Relaxed structures: amorphous Sn70Zn25In5 oxide

A learned potential made each cell by melting and quenching, and DFT then relaxed it at 0 K.

A cell of the glass, with its volume free (In2O64Sn26Zn9), relaxed in r2SCAN+rVV10:
101
Lattice="10.7901 0 0 0 10.7901 0 0 0 10.7901" pbc="T T T"
Sn 2.586 1.256 0.034
O 9.988 5.71 0.066
O 4.147 8.022 0.105
Sn 4.985 9.973 0.052
O 3.01 3.21 0.155
O 5.044 5.048 0.217
O 0.674 0.694 0.348
Sn 9.825 1.867 0.431
Zn 6.582 2.446 0.448
In 9.415 7.737 0.392
O 0.782 8.218 0.459
Sn 5.806 6.932 0.627
O 7.683 6.79 1.21
O 6.319 9.087 1.206
O 3.761 0.212 1.42
O 9.215 9.64 1.385
O 8.154 1.747 1.491
O 0.282 3.091 1.538
Zn 0.422 9.806 1.465
O 2.766 6.061 1.6
Sn 3.898 4.2 1.696
Sn 10.385 4.99 1.914
O 5.464 2.858 2.049
O 8.506 4.442 2.338
O 2.895 2.451 2.597
O 5.4 6.537 2.57
O 9.866 6.868 2.589
Sn 7.637 9.839 2.575
O 1.208 0.013 2.889
Sn 4.554 1.254 3
O 6.373 0.467 3.238
Sn 1.04 2.066 3.214
Sn 7.64 6.15 3.174
In 7.816 2.789 3.387
Sn 3.502 6.823 3.426
O 1.52 7.795 3.634
O 9.946 2.008 3.729
O 3.715 4.758 3.661
O 0.605 4.87 3.657
O 7.367 8.127 3.744
O 3.843 8.764 3.851
O 6.673 4.603 4.171
O 8.802 10.231 4.244
Sn 1.93 9.662 4.427
O 3.398 0.379 4.491
Sn 0.006 6.688 4.486
O 8.885 5.989 4.846
O 5.056 2.298 4.924
O 1.506 2.483 5.133
O 7.936 2.02 5.293
Sn 5.036 4.505 5.313
Sn 9.676 0.897 5.4
O 4.317 6.514 5.433
Zn 4.93 8.832 5.409
Sn 8.14 8.764 5.53
O 0.68 0.024 5.568
Zn 6.442 0.936 5.695
O 10.155 8.217 5.709
Zn 1.419 4.264 5.799
Sn 3.265 1.852 5.866
O 1.496 6.147 5.858
O 6.429 9.843 5.894
O 2.171 8.775 6.266
O 3.418 3.792 6.389
Zn 8.006 5.609 6.531
O 7.474 7.457 6.843
O 6.257 4.695 6.958
Sn 2.977 6.903 6.999
O 8.976 10.066 7.021
O 9.893 1.908 7.134
O 3.879 0.573 7.256
O 4.383 8.431 7.341
Sn 10.472 8.675 7.735
O 7.017 1.239 7.762
O 1.079 4.11 7.755
O 8.946 4.554 7.814
Sn 2.821 9.73 7.971
O 10.498 6.793 8.114
Zn 6.089 7.887 8.07
Zn 0.481 1.32 8.232
Sn 8.444 2.691 8.339
O 0.857 10.19 8.314
O 3.809 5.648 8.379
Zn 5.207 1.389 8.547
O 4.568 3.167 8.736
O 2.194 7.861 8.708
Sn 7.882 10.34 8.733
Sn 2.719 3.914 8.908
Sn 5.729 4.785 8.946
O 2.103 1.923 8.955
Sn 10.552 5.055 8.998
O 6.159 9.512 9.172
O 9.118 8.842 9.34
O 6.413 6.604 9.461
O 8.841 1.005 9.648
O 10.089 3.129 9.687
O 7.143 3.499 9.685
O 3.277 10.385 9.808
O 1.638 5.325 9.992
O 5.61 1.018 10.398
Sn 2.302 7.116 10.624

A cell of the glass, with its volume free (In2O62Sn25Zn9), relaxed in r2SCAN+rVV10:
98
Lattice="10.6907 0 0 0 10.6907 0 0 0 10.6907" pbc="T T T"
O 3.792 4.113 0.231
O 1.387 6.502 0.224
Sn 5.046 7.872 0.153
O 0.543 3.633 0.447
Sn 8.12 6.976 0.403
In 7.1 1.245 0.498
O 8.764 2.543 0.456
O 6.27 3.267 0.976
O 8.822 10.549 0.956
O 9.432 5.566 1.067
O 4.114 0.865 1.201
O 6.238 6.442 1.216
O 3.693 7.308 1.495
Sn 1.9 8.122 1.519
Sn 10.338 1.951 1.629
In 3.176 2.719 1.584
O 5.767 9.146 1.65
O 8.103 7.879 2.21
O 0.323 9.378 2.193
Sn 0.293 5.065 2.258
O 1.54 1.644 2.367
O 6.494 1.151 2.511
O 2.823 9.645 2.626
O 2.144 4.439 2.652
Sn 9.06 9.549 2.736
O 1.033 6.901 2.84
Sn 4.779 10.527 2.808
O 9.861 3.43 2.898
Sn 6.316 3.108 3.012
Sn 6.126 7.605 3.017
O 9.963 0.7 3.285
O 4.373 3.341 3.286
O 7.305 4.773 3.495
Sn 1.343 10.669 3.517
O 4.929 6.207 3.961
O 10.138 5.531 4.148
O 7.659 10.151 4.087
Sn 3.404 4.891 4.151
O 5.002 8.946 4.154
O 4.18 0.808 4.43
O 9.614 8.47 4.498
Zn 8.631 1.155 4.699
Sn 8.802 4.142 4.675
Sn 0.422 7.2 4.745
O 7.187 7.397 4.788
O 7.137 2.54 4.866
O 1.462 8.943 5.011
O 2.426 6.413 5.229
O 1.531 0.865 5.293
Zn 3.547 8.214 5.261
Zn 3.121 2.029 5.56
O 2.372 3.837 5.587
O 9.687 2.702 5.722
Sn 8.086 9.045 5.724
Sn 6.037 6.104 5.764
O 5.029 4.397 5.873
Zn 4.827 10.573 6.049
O 9.502 10.614 6.185
O 7.728 5.031 6.396
O 0.093 6.341 6.571
O 4.802 7.326 6.645
Sn 1.228 10.137 6.724
Sn 6.187 3.015 6.767
O 6.518 9.95 6.76
O 4.616 1.712 6.9
Sn 1.794 5.267 6.914
O 3.202 9.611 6.875
Sn 9.442 1.567 7.432
Zn 8.91 6.231 7.469
O 8.201 8.069 7.48
O 7.539 1.926 7.624
O 0.732 1.088 7.848
Zn 3.792 8.068 8.076
O 2.268 6.771 8.235
O 0.337 9.052 8.199
O 2.039 4.154 8.541
Sn 7.174 9.689 8.618
O 10.053 3.07 8.681
O 5.609 3.485 8.704
O 8.874 0.057 8.921
Zn 4.719 1.715 8.909
O 10.052 5.768 8.966
Sn 1.246 2.469 9.302
Sn 0.592 7.339 9.258
O 6.102 0.421 9.604
O 2.96 1.568 9.637
O 4.703 6.279 9.601
O 4.146 9.129 9.623
O 7.615 5.301 9.877
Zn 2.824 5.487 10.027
O 6.915 8.23 9.969
Sn 9.371 4.236 10.183
Sn 10.269 10.032 10.18
Sn 5.671 4.643 10.336
O 9.69 8.102 10.373
O 1.508 9.203 10.498
Zn 3.104 10.531 10.506
O 0.436 1.07 10.624

A cell of the glass, with its volume free (In2O64Sn26Zn9), relaxed in r2SCAN+rVV10:
101
Lattice="10.8093 0 0 0 10.8093 0 0 0 10.8093" pbc="T T T"
O 3.04 0.837 0.248
Sn 10.499 2.534 0.287
O 6.821 5.394 0.275
O 1.65 6.542 0.406
Zn 4.997 9.668 0.477
O 2.852 8.906 0.668
O 1.114 3.792 0.848
O 5.663 7.848 0.944
O 9.006 3.637 1.047
Zn 5.565 4.111 0.992
Sn 1.576 10.451 1.179
O 6.074 2.298 1.415
Sn 8.544 5.629 1.414
O 7.897 0.365 1.523
Zn 4.121 1.76 1.495
O 0.209 1.113 1.599
O 8.424 7.767 1.681
O 0.413 8.812 1.723
O 4.555 5.228 2.181
Sn 1.982 7.482 2.207
O 5.051 10.764 2.235
Zn 9.561 0.406 2.583
Zn 0.514 4.58 2.554
O 10.118 6.016 2.594
Sn 5.563 6.893 2.699
O 2.128 5.569 2.777
O 3.252 2.792 2.85
Sn 6.737 1.148 3.047
O 7.159 5.551 3.024
O 3.758 7.975 3.029
O 2.4 10.747 3.013
Sn 9.841 8.017 3.132
O 8.588 1.774 3.606
O 0.581 3.094 3.68
Sn 3.453 4.603 3.893
Sn 4.212 9.842 3.888
O 9.375 9.846 3.911
O 0.929 7.848 4.009
O 6.085 8.351 3.97
Sn 2.083 1.704 4.143
O 5.963 2.708 4.216
O 6.11 0.07 4.652
Sn 6.828 4.451 4.815
O 5.059 5.472 4.795
O 8.976 7.411 4.837
O 0.333 0.878 4.865
Sn 9.902 2.595 4.886
O 8.818 4.239 4.964
O 3.64 0.741 5.093
O 2.8 3.277 5.349
O 2.441 5.846 5.411
O 3.235 8.975 5.493
Sn 7.2 7.978 5.579
Sn 9.813 10.447 5.82
Zn 9.387 5.821 5.887
Sn 1.601 7.617 5.905
Sn 5.304 1.446 5.956
O 7.263 5.983 6.146
O 8.855 1.582 6.36
O 0.315 3.222 6.57
O 0.18 8.94 6.601
O 8.114 9.509 6.56
O 5.994 3.092 6.786
Sn 1.916 4.485 6.829
O 0.252 6.105 6.801
Zn 5.076 6.053 6.831
O 5.605 7.961 6.841
O 5.447 10.709 7.316
Sn 4.059 9.213 7.351
O 3.787 4.753 7.496
O 10.717 0.472 7.567
O 2.787 7.561 7.633
Sn 9.951 2.312 8.001
O 3.651 2.023 8.065
O 2.445 10.112 8.24
O 9.324 4.183 8.445
In 7.114 9.75 8.436
Sn 4.955 3.515 8.553
O 6.021 5.346 8.587
Sn 0.107 9.615 8.606
O 1.566 4.917 8.88
In 10.571 5.914 8.901
Sn 2.347 1.062 9.19
O 7.264 7.854 9.247
O 0.792 2.397 9.33
O 0.64 7.855 9.284
O 4.521 8.631 9.347
Zn 7.713 4.603 9.354
O 9.083 9.634 9.366
O 6.626 2.893 9.542
Sn 2.62 7.8 9.73
O 9.105 1.674 9.853
Sn 5.754 6.868 9.965
O 3.858 6.222 10.092
O 0.848 10.672 10.133
O 6.224 10.727 10.079
O 9.233 6.231 10.38
O 4.06 3.536 10.509
Zn 8.705 8.2 10.609
Sn 7.277 1.445 10.742
Sn 2.515 4.792 10.674

A cell of the glass, with its volume free (In2O62Sn25Zn9), relaxed in r2SCAN+rVV10:
98
Lattice="10.7864 0 0 0 10.7864 0 0 0 10.7864" pbc="T T T"
O 9.664 0.727 0.014
Sn 0.212 2.346 0.064
O 6.379 5.098 0.132
Sn 3.572 0.93 0.213
O 5.656 0.033 0.398
Sn 7.639 0.736 0.376
O 7.043 2.633 0.363
Sn 8.282 4.279 0.396
Zn 5.295 6.753 0.517
Sn 9.991 7.778 0.616
O 9.755 5.689 0.711
O 1.141 7.233 0.863
O 1.641 1.303 1.063
O 4.308 2.701 1.129
O 3.506 6.246 1.091
O 9.811 3.059 1.634
O 1.455 4.711 1.716
O 6.019 7.963 1.749
O 10.594 9.639 1.76
O 3.463 10.389 1.766
O 7.827 0.04 2.266
Sn 1.587 10.275 2.252
O 9.003 7.861 2.385
In 5.344 9.736 2.399
Sn 2.09 6.571 2.538
Zn 7.37 6.942 2.531
Sn 10.322 4.748 2.564
O 8.183 5.036 2.572
Sn 4.918 2.736 3
O 5.2 4.735 3.247
Sn 9.166 9.639 3.242
O 2.116 8.471 3.29
O 5.323 0.757 3.436
O 6.922 2.738 3.534
O 0.32 6.212 3.727
O 1.069 0.514 3.824
O 3.374 2.928 4.198
Sn 6.968 4.68 4.222
O 4.724 8.752 4.239
Zn 1.663 2.254 4.265
O 0.218 3.716 4.318
Sn 7.092 0.927 4.431
O 2.861 6.066 4.403
O 7.068 6.712 4.494
O 7.412 9.619 4.498
O 9.07 1.232 4.678
O 10.171 9.158 4.873
Sn 2.975 8.08 5.124
Zn 4.046 4.521 5.191
Sn 1.088 5.332 5.519
Sn 6.174 8.172 5.456
O 8.485 4.486 5.565
Sn 9.7 2.827 5.78
O 5.836 4.142 5.835
In 0.58 10.608 5.768
O 2.634 9.835 5.929
O 0.688 1.878 6.157
O 6.387 1.14 6.252
O 1.35 7.19 6.277
O 4.466 7.335 6.336
Zn 9.018 8.867 6.389
O 2.581 4.34 6.581
O 0.06 4.244 6.991
O 7.222 8.528 7.109
O 9.396 10.658 7.206
O 3.018 1.391 7.252
Sn 7.228 4.211 7.334
O 8.539 2.621 7.394
Zn 4.964 1.591 7.547
Zn 7.701 0.835 7.593
O 6.266 6.029 7.688
O 9.608 7.485 7.655
Sn 1.72 2.815 7.775
O 0.928 9.804 7.754
Sn 3 10.18 7.956
O 4.965 10.333 7.953
Sn 0.783 7.79 8.191
Sn 4.45 6.764 8.267
O 6.065 3.079 8.46
O 2.85 7.999 8.462
Sn 7.726 7.197 8.646
Zn 10.191 4.816 8.735
O 8.312 5.25 8.816
O 0.585 1.493 8.959
Sn 10.189 10.624 9.035
O 0.852 6.058 9.149
O 7.681 10.678 9.326
O 4.007 2.155 9.492
O 3.89 5.203 9.451
O 5.669 7.755 9.539
Zn 5.879 9.711 9.499
O 1.6 3.616 9.814
O 10.737 8.849 9.827
O 9.577 3.4 9.895
O 2.731 10.336 9.9
Sn 5.233 3.571 10.211
O 8.233 7.866 10.424
Sn 2.087 5.449 10.615

A cell of the glass, with its volume free (In2O62Sn25Zn9), relaxed in r2SCAN+rVV10:
98
Lattice="10.6593 0 0 0 10.6593 0 0 0 10.6593" pbc="T T T"
O 2.921 1.707 0.145
Sn 5.774 8.263 0.133
O 0.198 0.678 0.327
Sn 7.329 0.913 0.442
In 8.623 6.199 0.465
O 3.753 9.042 0.495
Sn 4.967 5.25 0.809
Sn 10.004 9.487 0.807
O 8.419 2.542 0.935
O 3.075 4.455 0.888
O 6.634 6.35 1.339
Sn 2.331 7.602 1.341
Sn 1.617 1.327 1.634
O 0.419 3.076 1.612
O 9.276 7.826 1.684
O 8.405 10.372 1.685
O 1.078 9.169 1.762
O 4.052 6.655 1.946
O 0.929 6.242 1.971
O 5.716 0.965 2.075
O 6.013 8.826 2.094
Sn 4.379 9.93 2.193
O 8.916 5.127 2.257
O 5.681 4.146 2.383
Sn 1.717 4.474 2.408
O 2.945 0.352 2.803
In 9.284 3.099 2.902
Zn 7.907 8.812 2.867
Zn 4.65 2.62 2.971
O 2.689 2.745 3.006
Sn 7.041 5.523 3.203
Zn 10.011 6.694 3.206
O 3.08 8.513 3.194
O 0.527 0.931 3.352
Zn 1.33 9.653 3.719
Zn 6.577 0.606 3.813
O 2.762 5.393 3.883
O 8.007 7.169 3.976
O 8.284 1.625 4.146
O 0.498 3.886 4.136
Sn 3.916 7.015 4.213
O 7.869 4.138 4.386
O 10.038 9.287 4.439
O 5.727 6.318 4.526
Sn 1.477 2.077 4.722
O 7.385 9.729 4.66
O 5.468 2.042 4.791
O 0.387 6.652 4.84
O 4.797 8.659 5.322
Sn 9.161 0.206 5.368
O 2.95 0.821 5.566
Sn 1.623 5.207 5.582
Sn 6.811 7.905 5.616
O 1.769 9.048 5.559
Sn 7.194 2.845 5.706
O 2.62 3.388 5.786
O 10.515 1.696 5.892
O 3.272 6.4 6.099
Sn 10.609 8.146 6.109
Sn 4.113 2.185 6.512
O 8.709 7.267 6.533
Sn 3.385 9.679 6.521
O 7.646 1.023 6.624
O 5.606 3.458 6.972
O 9.845 9.867 7.031
O 0.428 4.761 7.102
Zn 10.061 3.154 7.19
O 6.168 6.435 7.227
O 8.159 3.675 7.284
O 4.817 0.353 7.439
O 6.908 8.854 7.497
O 1.026 7.385 7.601
Sn 4.256 6.561 7.907
O 3.76 8.472 8.096
Sn 6.798 0.033 8.229
O 3.223 2.282 8.279
Sn 7.89 6.979 8.331
O 1.923 10.398 8.267
O 2.913 5.184 8.45
Sn 10.501 0.136 8.716
O 10.335 2.065 8.711
Sn 6.649 3.692 8.707
Sn 0.86 5.805 8.839
Zn 1.865 8.584 8.987
Zn 3.393 0.572 9.263
O 6.586 1.831 9.347
O 9.652 6.338 9.318
O 8.478 0.085 9.494
O 7.382 5.293 9.518
O 10.589 9.023 9.642
Sn 2.896 3.545 9.744
O 4.996 3.944 9.914
O 0.926 4.1 9.885
O 4.896 6.701 9.9
O 1.904 7.058 10.147
O 7.62 7.942 10.066
O 5.936 10.211 10.139
Zn 10.143 2.723 10.505

A cell of the glass, with its volume free (In2O64Sn26Zn9), relaxed in r2SCAN+rVV10:
101
Lattice="10.7944 0 0 0 10.7944 0 0 0 10.7944" pbc="T T T"
O 2.343 7.875 0.03
O 9.091 5.02 0.376
O 6.285 5.6 0.453
O 4.988 10.778 0.514
O 9.837 2.11 0.682
O 7.25 2.579 0.702
Sn 8.008 6.681 0.748
O 0.174 10.324 0.823
O 9.443 8.211 1.242
O 7.698 10.675 1.243
Sn 0.86 8.406 1.301
O 2.511 3.055 1.479
In 4.468 9.092 1.528
Zn 9.028 3.595 1.722
O 3.345 6.058 1.659
Sn 0.667 1.6 1.809
Sn 1.614 4.887 1.758
Zn 5.897 1.097 1.875
O 0.566 6.559 2.015
O 2.443 9.451 2.064
O 5.238 2.939 2.248
Sn 8.997 9.814 2.47
O 0.182 3.562 2.592
O 8.077 6.506 2.781
O 5.132 7.643 2.949
O 4.764 10.514 3.117
O 9.873 0.805 3.164
O 2.046 1.198 3.239
Zn 3.432 2.697 3.205
Zn 9.949 6.899 3.31
O 8.222 3.496 3.477
O 2.534 4.673 3.6
O 10.436 8.861 3.553
Sn 3.765 6.301 3.688
O 7.55 9.174 3.794
O 6.988 1.18 3.922
Sn 6.243 3.475 3.902
Sn 2.683 10.163 3.905
O 5.579 5.385 4.079
O 2.447 7.917 4.125
Sn 6.745 7.182 4.181
Zn 0.778 4.048 4.479
Sn 8.832 1.863 4.583
O 0.145 5.943 4.739
Sn 5.962 10.283 4.739
O 4.621 2.569 4.788
Zn 10.306 9.682 5.4
O 1.368 10.251 5.431
O 10.226 2.947 5.541
O 5.755 8.398 5.482
O 3.94 10.493 5.467
O 7.696 6.074 5.601
O 3.447 6.257 5.793
Sn 1.475 7.245 5.761
O 9.139 0.369 5.978
O 7.003 3.309 5.966
O 1.999 3.593 5.975
Zn 9.554 6.011 6.044
O 10.379 7.951 6.419
O 6.42 0.568 6.456
Sn 5.272 2.285 6.623
Zn 4.595 7.796 6.973
Sn 2.65 10.506 7.05
O 2.59 8.454 7.055
Sn 0.668 2.741 7.174
O 4.881 4.133 7.294
Sn 3.031 4.914 7.297
Sn 6.917 5.064 7.294
O 1.24 5.975 7.366
Sn 8.01 0.103 7.627
O 8.02 8.955 7.583
O 1 0.859 7.657
O 3.96 1.219 7.668
O 8.97 5.784 7.923
O 5.946 6.656 7.889
O 5.108 9.434 8.226
O 2.222 3.422 8.429
Sn 9.445 7.835 8.404
O 10.129 3.235 8.528
O 7.088 3.793 8.84
O 3.465 6.396 8.763
O 0.215 9.117 8.768
In 1.773 7.631 8.872
Zn 6.384 8.221 8.985
O 9.444 0.474 9.12
O 2.665 10.283 9.136
O 6.865 0.738 9.172
Sn 4.718 0.209 9.38
Sn 10.267 4.89 9.535
Sn 0.671 0.067 9.569
O 10.698 6.815 9.66
O 8.012 7.709 9.862
O 4.598 2.169 10.007
Sn 2.76 3.029 10.279
O 4.145 4.501 10.376
Sn 5.981 3.705 10.486
Sn 8.3 1.14 10.626
O 1.496 1.504 10.642
O 1.207 4.548 10.594
Sn 4.211 6.444 10.671
O 5.325 8.038 10.769
